Relaxed point defects in BiIn3S4 (Cc)

Each is one defect in a periodic cell, named by the atoms that it adds and removes. Nearby atoms may have rearranged, and its site needn't be the most stable one. Unless it was free, the lattice is the bulk crystal's, which may come from another functional.

P in place of one S atom (Bi6In18PS23, charge -1), loosely relaxed in r2SCAN+rVV10:
48
Lattice="4.866 -3.5739 8.4573 -1.8342 7.1478 8.5003 -8.5344 -3.5739 8.5433" pbc="T T T"
Bi -0.885 -0.608 4.25
S -1.912 -1.928 6.267
In -0.923 2.724 6.51
In 2.622 -2.729 6.665
In -4.08 0.818 6.733
S 1.206 -0.677 7.119
Bi -1.789 0.65 8.478
S -3.633 -1.991 9.134
S 0.278 -2.812 9.623
In 1.729 -0.571 9.662
S -6.429 0.764 9.702
In -5.013 2.998 9.7
S 3.861 -1.704 10.473
S -2.833 1.946 10.508
In 1.703 -4.368 10.941
In -1.917 -2.814 10.916
In -1.884 4.354 10.9
In -5.003 -0.846 10.962
S -6.414 -2.917 11.277
S 0.275 0.723 11.339
Bi -2.743 -0.626 12.762
S 2.051 -1.607 13.303
S -4.663 -5.052 13.374
S -4.526 2.031 13.374
P -7.366 -0.703 13.632
S -0.65 -4.317 13.865
In -6.005 -2.878 13.93
In 0.768 0.59 13.884
S -0.638 2.836 13.859
In -5.896 4.182 13.927
S 2.92 1.592 14.741
S -3.766 -1.937 14.778
In -2.86 -4.362 15.12
In -5.954 0.77 15.099
In -2.817 2.776 15.182
S -0.634 -0.685 15.588
S -7.32 2.892 15.575
Bi -3.64 -6.558 16.982
Bi -3.717 0.558 16.977
S 1.186 1.594 17.617
S -5.386 -2.028 17.76
S -8.244 0.719 18.113
In -6.823 2.98 18.111
S -4.692 1.915 19.009
In -6.804 -0.802 19.475
In -3.634 -2.908 19.675
S -1.568 0.725 19.859
Bi -4.594 -0.583 21.322

P in place of one S atom (Bi6In18PS23, charge +1), loosely relaxed in r2SCAN+rVV10:
48
Lattice="4.866 -3.5739 8.4573 -1.8342 7.1478 8.5003 -8.5344 -3.5739 8.5433" pbc="T T T"
Bi -0.924 -0.646 4.211
S -1.914 -1.953 6.264
In -1.101 2.857 6.509
In -4.088 0.829 6.63
In 2.532 -2.702 6.737
S 1.357 -0.502 7.192
Bi -1.805 0.662 8.4
S -3.517 -2.047 9.109
S 0.306 -2.821 9.565
In -5.034 2.961 9.646
S -6.37 0.643 9.656
In 1.789 -0.641 9.806
S 3.868 -2.002 10.417
S -2.859 1.931 10.443
In -1.938 4.355 10.816
In 1.685 -4.418 10.889
In -4.809 -0.86 10.892
In 1.465 2.76 10.939
In -1.83 -2.795 10.952
S -6.329 -2.896 11.3
In -8.225 0.04 11.259
S 0.159 0.68 11.287
Bi -2.696 -0.64 12.826
S 2.002 -1.52 13.225
S -4.554 2.043 13.301
S -4.517 -5.106 13.491
P -7.506 -0.594 13.658
S -0.695 -4.325 13.833
S -0.689 2.909 13.835
In -6.053 -2.741 13.864
In 0.705 0.667 13.887
In -5.904 4.213 13.866
S 2.89 1.742 14.488
S -3.829 -1.961 14.8
In -5.982 0.892 15.051
In -2.877 2.754 15.141
In -2.763 -4.338 15.387
S -7.365 2.964 15.527
S -0.675 -0.699 15.562
Bi -3.673 -6.821 16.866
Bi -3.738 0.483 16.917
S 1.157 1.581 17.532
S -8.286 0.732 17.978
In -6.807 2.981 18.051
S -5.069 -2.173 18.41
S -4.665 1.933 18.941
S -1.6 0.679 19.775
Bi -4.935 0.05 21.117

P in place of one S atom (Bi6In18PS23, atomic moments summing to 0.6 μB), loosely relaxed in r2SCAN+rVV10:
48
Lattice="4.866 -3.5739 8.4573 -1.8342 7.1478 8.5003 -8.5344 -3.5739 8.5433" pbc="T T T"
Bi -0.895 -0.605 4.24
S -1.915 -1.924 6.266
In -1.001 2.784 6.504
In 2.615 -2.741 6.708
In -4.102 0.829 6.703
S 1.291 -0.615 7.128
Bi -1.814 0.654 8.445
S -3.604 -2.011 9.128
S 0.295 -2.815 9.588
In 1.762 -0.62 9.723
S -6.413 0.728 9.701
In -5.013 2.981 9.687
S 3.893 -1.782 10.509
S -2.837 1.935 10.496
In 1.706 -4.385 10.918
In -1.884 -2.801 10.923
In -4.939 -0.854 10.939
In 1.633 2.757 10.893
In -1.899 4.354 10.879
S -6.352 -2.938 11.32
S 0.232 0.708 11.306
Bi -2.727 -0.621 12.782
S 2.013 -1.559 13.289
S -4.533 -5.178 13.423
S -4.548 2.03 13.356
P -7.42 -0.669 13.657
S -0.676 -4.322 13.86
In -5.993 -2.868 13.883
In 0.716 0.63 13.878
S -0.663 2.876 13.857
In -5.902 4.197 13.911
S 2.879 1.677 14.649
S -3.793 -1.966 14.766
In -5.973 0.815 15.093
In -2.819 -4.359 15.246
In -2.849 2.785 15.16
S -0.665 -0.683 15.584
S -7.344 2.921 15.562
Bi -3.641 -6.632 17.003
Bi -3.708 0.56 16.957
S 1.188 1.581 17.591
S -5.244 -2.098 17.968
S -8.259 0.732 18.055
In -6.794 2.963 18.095
S -4.661 1.913 19.003
In -3.531 -3.047 19.767
S -1.567 0.713 19.833
Bi -4.773 -0.327 21.274

One interstitial H atom (Bi6HIn18S24, charge +1), loosely relaxed in r2SCAN+rVV10:
49
Lattice="4.866 -3.5739 8.4573 -1.8342 7.1478 8.5003 -8.5344 -3.5739 8.5433" pbc="T T T"
Bi -0.869 -0.641 4.287
S -1.968 -2 6.247
In -4.042 0.884 6.631
In -1.003 2.825 6.598
In 2.627 -2.76 6.652
S 1.163 -0.723 7.086
H -4.329 -1.732 8.055
Bi -1.789 0.654 8.471
S -3.699 -1.924 9.236
In 1.673 -0.606 9.647
S -6.453 0.775 9.594
In -4.987 2.999 9.602
S 0.258 -2.854 9.696
S 3.857 -1.638 10.457
S -2.856 1.928 10.489
In 1.802 -4.386 10.894
In -1.89 4.335 10.918
In -5.158 -0.742 11.052
S 0.25 0.725 11.314
In -1.609 -3.078 11.431
S -6.463 -2.879 11.393
Bi -2.793 -0.608 12.693
S 2.133 -1.54 13.269
S -4.603 -5.127 13.369
S -4.544 1.896 13.372
S -0.65 -4.307 13.794
In 0.783 0.633 13.841
S -0.648 2.845 13.821
In -5.876 4.073 13.807
S -7.336 -0.724 13.884
In -5.959 -2.975 13.96
S -3.788 -1.904 14.736
S 2.942 1.659 14.691
In -2.853 -4.334 15.136
In -5.912 0.814 15.244
In -2.805 2.753 15.156
S -0.645 -0.666 15.505
S -7.268 2.935 15.623
Bi -3.649 -6.539 16.99
Bi -3.643 0.591 17.017
S -5.538 -1.997 17.604
S 1.252 1.58 17.57
S -8.257 0.759 18.104
In -6.855 2.953 18.25
S -4.665 1.933 19.03
In -3.785 -2.767 19.365
In -6.84 -0.81 19.432
S -1.519 0.713 19.796
Bi -4.584 -0.581 21.219

One interstitial H atom (Bi6HIn18S24, charge -1), loosely relaxed in r2SCAN+rVV10:
49
Lattice="4.866 -3.5739 8.4573 -1.8342 7.1478 8.5003 -8.5344 -3.5739 8.5433" pbc="T T T"
Bi -0.92 -0.542 4.274
S -1.927 -1.936 6.262
In -4.033 0.808 6.727
In -0.998 2.868 6.717
S 1.166 -0.748 6.951
Bi -1.782 0.655 8.529
S -3.773 -1.851 9.105
S 0.245 -2.839 9.526
In 1.62 -0.654 9.575
S -6.489 0.787 9.641
In -5.027 2.998 9.684
S 3.787 -1.785 10.389
S -2.855 1.949 10.54
In -1.95 -2.638 10.8
In 1.704 -4.328 10.946
In 1.69 2.686 10.892
In -5.048 -0.733 10.99
In -1.9 4.378 10.959
S -6.443 -2.832 11.37
S 0.269 0.628 11.385
Bi -2.758 -0.558 12.756
S -4.559 -5.153 13.334
S 2.177 -1.604 13.369
S -4.594 1.98 13.428
S -0.67 2.794 13.809
S -0.619 -4.315 13.874
In -5.909 -2.994 13.905
In 0.82 0.607 13.916
In -5.909 4.17 13.949
S -7.33 -0.761 13.96
S -3.751 -1.964 14.747
S 2.936 1.619 14.756
In -2.819 -4.412 15.149
In 0.786 4.371 15.061
In -2.816 2.771 15.229
In -5.89 0.8 15.276
S -0.614 -0.708 15.557
S -7.34 2.873 15.614
Bi -3.692 -6.686 16.915
Bi -3.651 0.559 17.13
S -5.613 -2.139 17.57
S 1.164 1.6 17.638
In -6.861 3.06 18.142
S -8.247 0.754 18.156
S -4.671 2.132 18.973
H -3.903 -0.45 19.08
In -3.848 -2.969 19.39
S -1.511 0.755 19.868
Bi -4.429 -0.64 20.971

One interstitial H atom (Bi6HIn18S24, atomic moments summing to 0.7 μB), loosely relaxed in r2SCAN+rVV10:
49
Lattice="4.866 -3.5739 8.4573 -1.8342 7.1478 8.5003 -8.5344 -3.5739 8.5433" pbc="T T T"
Bi -0.857 -0.663 4.285
S -1.962 -2.015 6.253
In -4.036 0.877 6.64
In -0.991 2.838 6.63
In 2.652 -2.771 6.656
S 1.179 -0.728 7.081
H -4.382 -1.749 8.043
Bi -1.786 0.653 8.486
S -3.721 -1.932 9.234
In 1.676 -0.61 9.638
S -6.462 0.779 9.574
In -5.01 3.018 9.568
S 0.251 4.298 9.576
S 0.254 -2.841 9.709
S 3.858 -1.642 10.459
S -2.874 1.937 10.483
In 1.804 -4.382 10.892
In -1.911 4.326 10.91
In -5.169 -0.736 11.057
S 0.259 0.722 11.313
In -1.629 -3.091 11.447
S -6.463 -2.888 11.415
Bi -2.768 -0.549 12.64
S 2.156 -1.544 13.288
S -4.569 -5.127 13.393
S -4.561 1.909 13.369
S -0.641 -4.327 13.828
In 0.789 0.625 13.828
S -0.65 2.844 13.831
In -5.902 4.079 13.801
S -7.335 -0.722 13.893
In -5.94 -2.972 13.966
S -3.775 -1.88 14.694
S 2.941 1.657 14.682
In -2.846 -4.284 15.192
In -2.817 2.751 15.153
In -5.91 0.816 15.251
S -0.657 -0.67 15.467
S -7.276 2.922 15.645
Bi -3.617 -6.541 16.997
Bi -3.632 0.587 17.005
S -5.534 -2 17.601
S 1.252 1.589 17.554
In -6.884 2.935 18.248
S -4.68 1.925 19.02
In -3.782 -2.774 19.363
In -6.822 -0.807 19.443
S -1.532 0.724 19.761
Bi -4.543 -0.578 21.225

One interstitial Cu atom (Bi6CuIn18S24, charge +1), loosely relaxed in r2SCAN+rVV10:
49
Lattice="4.866 -3.5739 8.4573 -1.8342 7.1478 8.5003 -8.5344 -3.5739 8.5433" pbc="T T T"
Bi -1.062 -0.345 4.106
S -2.423 1.855 4.972
S -1.927 -1.842 6.155
In 2.73 -2.607 6.564
In -3.976 0.81 6.672
S 1.192 -0.659 6.874
In -0.737 2.689 6.899
Bi -1.824 0.419 8.519
S -3.738 -2.045 9.086
S 0.203 -2.838 9.395
In 1.684 -0.599 9.431
S 0.205 4.294 9.392
S -6.511 0.665 9.705
In -5.027 2.785 9.854
S 3.813 -1.7 10.36
S -2.783 1.794 10.517
In 1.623 2.686 10.663
In 1.542 -4.374 10.812
In -1.931 -2.759 10.86
In -5.039 -0.895 10.953
In -1.811 4.243 11.109
S 0.465 0.543 11.314
S -6.436 -2.965 11.361
Bi -2.74 -0.494 12.656
Cu 2.157 0.492 12.794
S -4.429 -5.086 13.316
S -4.489 2.071 13.336
S -0.59 -4.241 13.776
S -7.304 -0.707 13.822
In -5.859 -2.879 13.875
S -0.602 2.855 13.92
In -5.91 4.229 13.89
S 3.062 1.503 14.587
S -3.695 -1.899 14.699
In -2.729 -4.28 15.149
In -5.864 0.881 15.094
In 0.668 1.132 15.195
In -2.837 2.904 15.221
S -7.348 2.897 15.485
S -0.656 -0.851 15.729
Bi -3.567 -6.513 16.926
Bi -3.66 0.566 16.923
S -5.461 -2.027 17.494
S 1.184 1.504 17.639
In -6.87 2.92 18.087
S -4.678 1.895 18.955
In -3.845 -2.822 19.471
S -1.6 0.669 19.814
Bi -4.736 -0.372 21.034

One interstitial Cu atom (Bi6CuIn18S24, charge +3), relaxed in r2SCAN+rVV10:
49
Lattice="4.866 -3.5739 8.4573 -1.8342 7.1478 8.5003 -8.5344 -3.5739 8.5433" pbc="T T T"
Bi -1.011 -0.332 4.044
S -1.963 -1.613 6.187
In 2.883 -2.756 6.611
In -1.058 2.715 6.606
In -4.143 0.883 6.655
S 1.305 -0.746 7.008
Bi -1.932 0.589 8.51
S -3.796 -1.973 9.076
S 0.127 -2.988 9.312
In 1.591 -0.713 9.547
S -6.534 0.763 9.594
In -5.022 2.939 9.618
S 3.771 -1.702 10.436
S -2.864 1.965 10.579
In 1.564 -4.518 10.827
In -1.989 -2.591 10.812
In -5.073 -0.795 10.911
In -1.934 4.456 10.859
S 0.288 0.685 11.225
S -6.42 -2.881 11.397
Cu -2.274 -4.826 12.378
Bi -2.809 -0.236 12.679
S 2.047 -1.592 13.268
S -4.377 -5.01 13.404
S -7.402 -0.745 13.811
In 0.754 0.599 13.83
S -0.504 2.944 13.809
In -5.889 -2.928 13.895
S -0.707 -4.439 13.983
In -5.787 4.113 14.029
S -4.109 2.038 14.183
S -3.726 -1.874 14.667
S 2.904 1.579 14.749
In -2.411 3.535 15.29
In -6.225 0.759 15.405
In -2.769 -4.232 15.482
S -0.717 -0.65 15.483
S -7.39 2.923 15.562
Bi -3.945 -0.128 16.826
Bi -3.558 -6.605 17.069
S 1.095 1.531 17.516
S -5.374 -2.049 17.799
S -8.235 0.728 18.078
In -6.83 2.944 18.208
S -4.571 1.938 18.736
In -6.844 -0.757 19.539
In -3.694 -2.97 19.642
S -1.497 0.508 19.994
Bi -4.542 -0.702 21.315

One interstitial Cu atom (Bi6CuIn18S24, charge -1), loosely relaxed in r2SCAN+rVV10:
49
Lattice="4.866 -3.5739 8.4573 -1.8342 7.1478 8.5003 -8.5344 -3.5739 8.5433" pbc="T T T"
Bi -0.7 -0.478 4.209
S -1.914 -1.995 6.039
In -1.033 3.005 6.504
In -4.002 0.853 6.701
In 2.544 -2.668 6.809
S 0.929 -0.806 7.541
Cu -1.036 -1.981 8.126
Bi -1.68 0.912 8.509
S -3.21 -2.07 9.182
S -6.312 0.8 9.598
In -4.96 3.006 9.641
S 0.207 -2.841 9.981
In 1.762 -0.687 9.953
S 3.988 -1.704 10.565
S -2.79 2.084 10.575
In -4.819 -0.803 10.806
In -1.79 4.487 10.824
S -6.315 -2.798 10.922
In 1.831 -4.42 10.994
In -1.896 -3.068 11.375
S 0.245 0.777 11.379
Bi -2.732 -0.651 12.812
S 2.089 -1.51 13.28
S -4.572 1.918 13.367
S -4.622 -5.121 13.457
S -7.459 -0.603 13.665
In -6.249 -3.037 13.839
In -5.917 4.113 13.836
S -0.667 -4.318 13.932
In 0.76 0.732 13.888
S -0.675 2.945 13.863
S 2.897 1.806 14.654
S -3.841 -1.84 14.809
In -5.984 0.768 15.136
In -2.897 -4.231 15.242
In -2.827 2.606 15.17
S -0.585 -0.628 15.529
S -7.319 2.918 15.534
Bi -3.736 0.274 16.934
Bi -3.621 -6.518 16.994
S 1.208 1.619 17.579
S -5.422 -2.111 17.749
S -8.191 0.767 17.993
In -6.661 3.012 18.009
S -4.645 1.818 18.981
In -6.827 -0.803 19.37
In -3.577 -2.691 19.719
S -1.533 0.722 19.815
Bi -4.746 -0.192 21.217

One interstitial Cu atom (Bi6CuIn18S24, charge -3), loosely relaxed in r2SCAN+rVV10:
49
Lattice="4.866 -3.5739 8.4573 -1.8342 7.1478 8.5003 -8.5344 -3.5739 8.5433" pbc="T T T"
Bi -0.978 -0.357 4.181
S -1.919 -1.839 6.194
S 1.172 -0.593 6.409
In 2.658 -2.597 6.617
In -0.738 2.594 6.842
In -3.976 0.644 6.869
In 1.121 0.084 8.917
S -3.662 -2.317 9.018
Bi -1.977 0.188 9.069
S 0.286 4.168 9.606
S -6.459 0.711 9.66
In -4.986 2.962 9.658
S 0.214 -2.718 9.823
S -2.756 2.232 10.549
S 3.739 -1.623 10.571
In -4.977 -0.949 10.799
In -1.915 4.631 10.823
In 1.582 -4.451 10.953
In -2.022 -3.084 10.992
In 1.711 2.702 11.097
S -6.414 -3.051 11.172
Cu 1.498 -1.314 11.249
S 0.38 0.639 11.765
Bi -2.59 -0.559 12.334
S -4.357 -5.181 13.365
S -4.393 2.076 13.403
S 2.129 -1.65 13.512
S -7.173 -0.721 13.529
In -5.696 -2.927 13.602
S -0.632 -4.394 13.876
In -5.856 4.14 13.91
S -0.659 2.936 14.004
In 0.781 0.762 14.242
S -3.688 -1.963 14.696
S 3.017 1.643 14.849
In -5.822 0.762 14.972
In -2.783 -4.298 15.275
In -2.825 2.902 15.433
S -7.336 2.749 15.465
S -0.623 -0.787 15.608
Bi -3.719 0.329 16.901
Bi -3.751 -6.484 17.059
S 1.041 1.681 17.531
S -5.394 -1.871 17.733
In -6.834 2.732 18.03
S -4.715 1.647 18.96
In -3.717 -2.921 19.625
S -1.605 0.576 19.815
Bi -4.53 -0.623 21.357

One interstitial Cu atom (Bi6CuIn18S24, charge -2, atomic moments summing to 0.6 μB), loosely relaxed in r2SCAN+rVV10:
49
Lattice="4.866 -3.5739 8.4573 -1.8342 7.1478 8.5003 -8.5344 -3.5739 8.5433" pbc="T T T"
Bi -0.64 -0.408 4.126
S -1.912 -1.873 5.987
In -1.021 2.999 6.519
In -3.966 0.823 6.689
In 2.533 -2.679 6.792
S 0.915 -0.809 7.5
Cu -1.039 -2.043 8.086
Bi -1.665 0.887 8.508
S -3.225 -2.057 9.165
S -6.343 0.795 9.613
In -4.98 2.997 9.649
In 1.747 -0.668 9.912
S 0.204 -2.825 9.973
S 3.991 -1.65 10.534
S -2.801 2.059 10.564
In -4.816 -0.807 10.8
S -6.311 -2.81 10.902
In -1.804 4.465 10.854
In 1.814 -4.415 11.018
In -1.911 -3.05 11.378
S 0.233 0.766 11.394
Bi -2.74 -0.61 12.831
S 2.107 -1.501 13.285
S -4.517 1.962 13.421
S -4.614 -5.133 13.461
S -7.449 -0.592 13.678
In -6.262 -3.052 13.824
S -0.671 -4.322 13.942
In 0.748 0.728 13.903
S -0.691 2.919 13.884
In -5.883 4.139 13.858
S 2.899 1.802 14.66
S -3.864 -1.857 14.792
In -5.944 0.768 15.148
In -2.896 -4.243 15.256
In -2.828 2.677 15.309
S -0.571 -0.673 15.532
S -7.307 2.912 15.536
Bi -3.693 0.226 16.915
Bi -3.642 -6.545 16.997
S 1.19 1.6 17.593
S -5.469 -2.107 17.735
S -8.205 0.767 18.003
In -6.639 2.998 18.005
S -4.622 1.815 18.972
In -6.845 -0.803 19.377
In -3.611 -2.696 19.696
S -1.548 0.701 19.829
Bi -4.738 -0.206 21.203

One interstitial Cu atom (Bi6CuIn18S24, atomic moments summing to 0.7 μB), loosely relaxed in r2SCAN+rVV10:
49
Lattice="4.866 -3.5739 8.4573 -1.8342 7.1478 8.5003 -8.5344 -3.5739 8.5433" pbc="T T T"
Bi -0.886 -0.569 4.252
S -1.818 -1.909 6.309
In 2.656 -2.73 6.628
In -0.947 2.738 6.639
In -4.055 0.882 6.676
S 1.286 -0.624 6.989
Bi -1.817 0.547 8.487
S -3.67 -2.063 9.143
S 0.351 -2.777 9.439
In 1.761 -0.582 9.574
S -6.447 0.786 9.594
In -5.028 3.001 9.637
S 0.258 4.298 9.595
S 3.886 -1.668 10.487
S -2.829 1.937 10.487
In 1.709 -4.308 10.911
In -1.786 -2.457 10.888
In -5.015 -0.807 10.914
In -1.898 4.347 10.952
S 0.32 0.698 11.288
S -6.398 -2.885 11.374
Cu -1.44 -4.857 11.883
Bi -2.763 -0.233 12.642
S 2.144 -1.576 13.312
S -4.462 -5.137 13.413
S -4.55 2.07 13.382
S -7.331 -0.748 13.832
In 0.803 0.629 13.825
S -0.609 2.864 13.793
In -5.808 -2.947 13.877
S -0.669 -4.405 13.979
In -5.829 4.197 14.06
S -3.667 -1.873 14.629
S 2.941 1.587 14.779
In -5.895 0.814 15.132
In -2.731 2.747 15.246
In -2.866 -4.273 15.343
S -0.625 -0.657 15.478
S -7.312 2.844 15.625
Bi -3.657 0.363 16.881
Bi -3.668 -6.631 17.029
S 1.168 1.571 17.63
S -5.44 -1.981 17.657
In -6.839 2.94 18.189
S -4.744 1.673 18.877
In -3.721 -2.83 19.476
In -6.791 -0.779 19.47
S -1.544 0.763 19.946
Bi -4.571 -0.651 21.32

One interstitial Cu atom (Bi6CuIn18S24, charge +2, atomic moments summing to 0.6 μB), relaxed in r2SCAN+rVV10:
49
Lattice="4.866 -3.5739 8.4573 -1.8342 7.1478 8.5003 -8.5344 -3.5739 8.5433" pbc="T T T"
Bi -0.881 -0.498 4.204
S -1.829 -1.809 6.277
In 2.703 -2.71 6.611
In -4.069 0.914 6.648
In -0.987 2.762 6.617
S 1.288 -0.625 7.056
Bi -1.834 0.571 8.475
S -3.684 -2.038 9.119
S 0.291 -2.899 9.439
In 1.689 -0.668 9.597
S -6.46 0.795 9.622
In -4.996 2.97 9.615
S 3.857 -1.645 10.461
S -2.826 1.932 10.526
In 1.729 -4.391 10.889
In -1.845 -2.528 10.859
In -5.015 -0.802 10.892
In -1.887 4.378 10.939
S 0.334 0.717 11.231
S -6.413 -2.855 11.37
Cu -1.432 -4.993 11.898
Bi -2.787 -0.29 12.669
S 2.114 -1.549 13.273
S -4.479 -5.097 13.365
S -4.371 2.041 13.607
S -7.364 -0.729 13.794
In 0.801 0.637 13.823
S -0.563 2.889 13.779
S -0.662 -4.395 13.934
In -5.87 -2.941 13.877
In -5.792 4.202 14.087
S -3.709 -1.896 14.653
S 2.934 1.618 14.773
In -5.993 0.824 15.165
In -2.853 -4.316 15.259
In -2.607 2.974 15.31
S -0.653 -0.638 15.483
S -7.328 2.889 15.591
Bi -3.845 0.031 16.872
Bi -3.643 -6.577 17.011
S 1.178 1.539 17.592
S -5.343 -1.954 17.742
S -8.253 0.742 18.105
In -6.848 2.954 18.198
S -4.651 1.788 18.767
In -6.811 -0.736 19.497
In -3.661 -2.872 19.618
S -1.472 0.675 19.999
Bi -4.578 -0.627 21.324

One interstitial Na atom (Bi6In18NaS24, charge +1), loosely relaxed in r2SCAN+rVV10:
49
Lattice="4.866 -3.5739 8.4573 -1.8342 7.1478 8.5003 -8.5344 -3.5739 8.5433" pbc="T T T"
Bi -0.972 -0.501 4.216
S -2.52 1.979 5.111
S -1.913 -1.939 6.218
In 2.667 -2.729 6.639
In -3.918 0.734 6.905
In -0.802 2.884 6.882
S 1.187 -0.696 6.996
Bi -1.653 0.647 8.649
S -3.917 -1.973 8.98
In 1.715 -0.547 9.528
S 0.208 4.27 9.522
S 0.231 -2.787 9.597
S -6.498 0.781 9.572
In -5.014 2.949 9.667
S 3.836 -1.608 10.463
S -2.829 1.923 10.579
In -2.186 -2.771 10.659
In 1.689 -4.453 10.802
In -5.151 -0.831 10.898
In -1.924 4.385 10.955
S -6.462 -2.928 11.38
S 0.39 0.637 11.45
Na 0.15 -2.017 12.293
Bi -2.867 -0.53 12.628
S -4.514 1.997 13.323
S -4.517 -5.137 13.369
S -0.577 2.822 13.845
S -0.544 -4.272 13.925
In -5.892 -2.976 13.904
S -7.322 -0.755 13.895
In -5.884 4.177 13.878
In 0.879 0.659 14.049
S -3.743 -1.916 14.704
S 3.042 1.678 14.755
In -2.785 -4.313 15.144
In -5.832 0.807 15.126
In -2.783 2.797 15.109
S -0.582 -0.779 15.514
S -7.323 2.827 15.475
Bi -3.635 -6.498 17.001
Bi -3.627 0.603 16.955
S 1.175 1.516 17.539
S -5.549 -1.94 17.608
In -6.975 2.949 18.05
S -4.779 1.932 18.906
In -3.796 -2.752 19.395
In -6.849 -0.781 19.477
S -1.585 0.687 19.822
Bi -4.558 -0.556 21.243

One interstitial Na atom (Bi6In18NaS24, charge -1), loosely relaxed in r2SCAN+rVV10:
49
Lattice="4.866 -3.5739 8.4573 -1.8342 7.1478 8.5003 -8.5344 -3.5739 8.5433" pbc="T T T"
Bi -0.901 -0.589 4.464
In -3.993 -2.651 6.507
S -1.59 -1.871 6.608
In 2.663 -2.698 6.67
In -4.057 0.929 6.694
In -0.935 2.637 6.712
S 1.348 -0.599 7.092
Bi -1.866 0.23 8.465
S -3.779 -2.033 9.111
S -3.533 5.275 9.351
S -6.509 0.803 9.515
In -5.002 3.081 9.624
In 1.742 -0.628 9.755
S 0.209 4.219 9.771
S 0.291 -2.64 10.138
S -2.839 2.02 10.439
S 3.913 -1.686 10.562
In -5.177 -0.8 10.863
In 1.676 -4.47 11.183
In -1.873 4.339 11.202
S -6.401 -2.935 11.407
S 0.358 0.827 11.376
In -2.107 -3.219 11.5
Bi -2.702 -0.152 12.122
S 2.152 -1.544 13.344
S -5.148 2.691 13.303
S -4.481 -5.182 13.402
S -7.385 -0.776 13.703
In -5.784 -2.942 13.919
In 0.888 0.682 13.855
S -0.625 2.852 13.903
S -0.568 -4.39 13.962
In -2.977 1.791 14.307
S -3.584 -1.928 14.525
S 3.014 1.633 14.745
In -6.129 0.968 14.95
In -2.812 -4.296 15.343
S -0.56 -0.589 15.525
S -7.554 2.837 15.849
Bi -3.921 0.013 16.537
Na -2.145 2.604 17.039
Bi -3.678 -6.608 17.066
S -5.477 -2.088 17.734
In -6.89 2.812 18.291
S -4.703 1.737 18.605
S -1.799 0.835 19.26
In -3.683 -2.842 19.529
In -6.676 -0.733 19.55
Bi -4.401 -0.584 21.315

One interstitial Na atom (Bi6In18NaS24, atomic moments summing to 0.6 μB), relaxed in r2SCAN+rVV10:
49
Lattice="4.866 -3.5739 8.4573 -1.8342 7.1478 8.5003 -8.5344 -3.5739 8.5433" pbc="T T T"
Bi -0.936 -0.724 4.468
In -4.125 -2.637 6.453
In 2.664 -2.663 6.561
S -1.679 -2.006 6.591
In -4.078 0.908 6.74
In -1.003 2.703 6.699
S 1.269 -0.605 7.051
Bi -1.844 0.445 8.545
S -3.737 -2.016 9.181
S -3.438 5.184 9.387
S -6.443 0.741 9.548
In 1.712 -0.631 9.639
S 0.362 -2.832 9.729
In -4.96 2.957 9.706
S 0.216 4.202 9.79
S 3.849 -1.637 10.515
S -2.859 1.874 10.575
In -1.929 -2.888 11.035
In -5.091 -0.794 10.952
In 1.65 -4.51 11.17
In -1.847 4.218 11.226
S 0.334 0.731 11.305
S -6.499 -2.856 11.416
Bi -2.859 -0.33 12.71
S -4.527 -5.083 13.325
S 2.131 -1.633 13.341
S -5.279 2.647 13.27
S -7.444 -0.733 13.783
In 0.871 0.575 13.777
S -0.611 2.809 13.845
S -0.592 -4.33 13.902
In -5.876 -2.892 13.92
In -3.134 2.411 14.616
S -3.709 -1.9 14.709
S 2.955 1.596 14.727
In -6.17 0.985 15.042
In -2.837 -4.335 15.217
S -0.575 -0.584 15.548
S -7.609 2.889 15.933
Na -0.927 2.094 16.633
Bi -3.919 0.351 16.752
Bi -3.715 -6.571 17.037
S -5.456 -1.995 17.665
In -6.943 2.843 18.394
S -4.734 1.83 18.838
S -1.805 0.805 19.15
In -3.698 -2.823 19.429
In -6.698 -0.798 19.543
Bi -4.422 -0.65 21.302

One interstitial P atom (Bi6In18PS24, charge -3), loosely relaxed in r2SCAN+rVV10:
49
Lattice="4.866 -3.5739 8.4573 -1.8342 7.1478 8.5003 -8.5344 -3.5739 8.5433" pbc="T T T"
Bi -1.029 -0.201 3.961
S -1.899 -1.887 6.019
In -4.191 0.819 6.51
In -1.017 2.786 6.671
In 2.658 -2.638 6.859
S 1.185 -0.59 6.963
Bi -1.839 0.337 8.265
S -3.536 -2.075 9.101
S 0.112 -3.092 9.378
In 1.826 -0.474 9.478
In -5.071 2.814 9.501
S -6.536 0.616 9.624
S -3.053 1.579 10.222
S 3.892 -1.617 10.439
P -0.292 -0.252 10.684
In -4.785 -0.705 10.879
In -1.859 -3.051 11
In -1.927 4.097 11.215
S -6.321 -2.799 11.283
S -0.146 1.532 11.77
Bi -2.612 -0.889 12.8
S 1.984 -1.184 13.299
S -4.394 1.926 13.348
S -4.657 -5.273 13.395
S -0.713 -4.42 13.58
In -5.801 4.121 13.744
In -5.913 -3.019 13.763
S -7.367 -0.737 13.801
In 0.71 0.841 14.2
S -0.727 2.97 14.334
S -3.833 -2.122 14.793
S 3.065 1.775 14.869
In -5.838 0.787 15.079
In -2.76 -4.596 15.164
S -0.888 -0.672 15.519
S -7.187 2.906 15.459
In -2.952 2.981 15.471
Bi -3.644 0.537 16.936
Bi -3.662 -6.877 17.123
S 1.205 1.374 17.525
S -5.451 -1.915 17.846
S -8.243 0.86 18.069
In -6.812 2.978 18.061
S -4.753 1.761 18.976
In -0.179 2.631 19.206
In -6.758 -0.548 19.517
In -3.662 -2.858 19.661
S -1.54 0.544 19.722
Bi -4.51 -0.554 21.341
